Relaxed crystal structures

Ni4AuAl3 (P4/mmm), relaxed in r2SCAN:
{"group": "P4/mmm", "cell": {"a": 3.911, "c": 6.421}, "sites": [["Ni", "4i", 0, 0.5, 0.273], ["Au", "1a", 0, 0, 0], ["Al", "1b", 0, 0, 0.5], ["Al", "1c", 0.5, 0.5, 0], ["Al", "1d", 0.5, 0.5, 0.5]]}

LiNi4Zn3 (Pmmm), relaxed in r2SCAN:
{"group": "Pmmm", "cell": {"a": 2.923, "b": 3.939, "c": 7.888}, "sites": [["Li", "1a", 0, 0, 0], ["Ni", "1f", 0.5, 0.5, 0], ["Ni", "1h", 0.5, 0.5, 0.5], ["Ni", "2s", 0.5, 0, 0.2507], ["Zn", "1c", 0, 0, 0.5], ["Zn", "2r", 0, 0.5, 0.2452]]}

Ni4PdPt3 (P4/mmm), relaxed in r2SCAN:
{"group": "P4/mmm", "cell": {"a": 3.829, "c": 7.124}, "sites": [["Ni", "4i", 0, 0.5, 0.2501], ["Pd", "1a", 0, 0, 0], ["Pt", "1b", 0, 0, 0.5], ["Pt", "1c", 0.5, 0.5, 0], ["Pt", "1d", 0.5, 0.5, 0.5]]}

Ni4Zn3Si (P4/mmm), relaxed in r2SCAN:
{"group": "P4/mmm", "cell": {"a": 2.692, "c": 12.607}, "sites": [["Ni", "2g", 0, 0, 0.1269], ["Ni", "2g", 0, 0, 0.3926], ["Zn", "1c", 0.5, 0.5, 0], ["Zn", "2h", 0.5, 0.5, 0.2541], ["Si", "1d", 0.5, 0.5, 0.5]]}

Ni4Zn3Si (Im-3m), relaxed in r2SCAN:
{"group": "Im-3m", "cell": {"a": 5.663}, "sites": [["Si", "2a", 0, 0, 0], ["Zn", "6b", 0, 0.5, 0.5], ["Ni", "8c", 0.25, 0.25, 0.25]]}

Ni4Ga3Si (Im-3m), relaxed in r2SCAN:
{"group": "Im-3m", "cell": {"a": 5.708}, "sites": [["Si", "2a", 0, 0, 0], ["Ga", "6b", 0, 0.5, 0.5], ["Ni", "8c", 0.25, 0.25, 0.25]]}
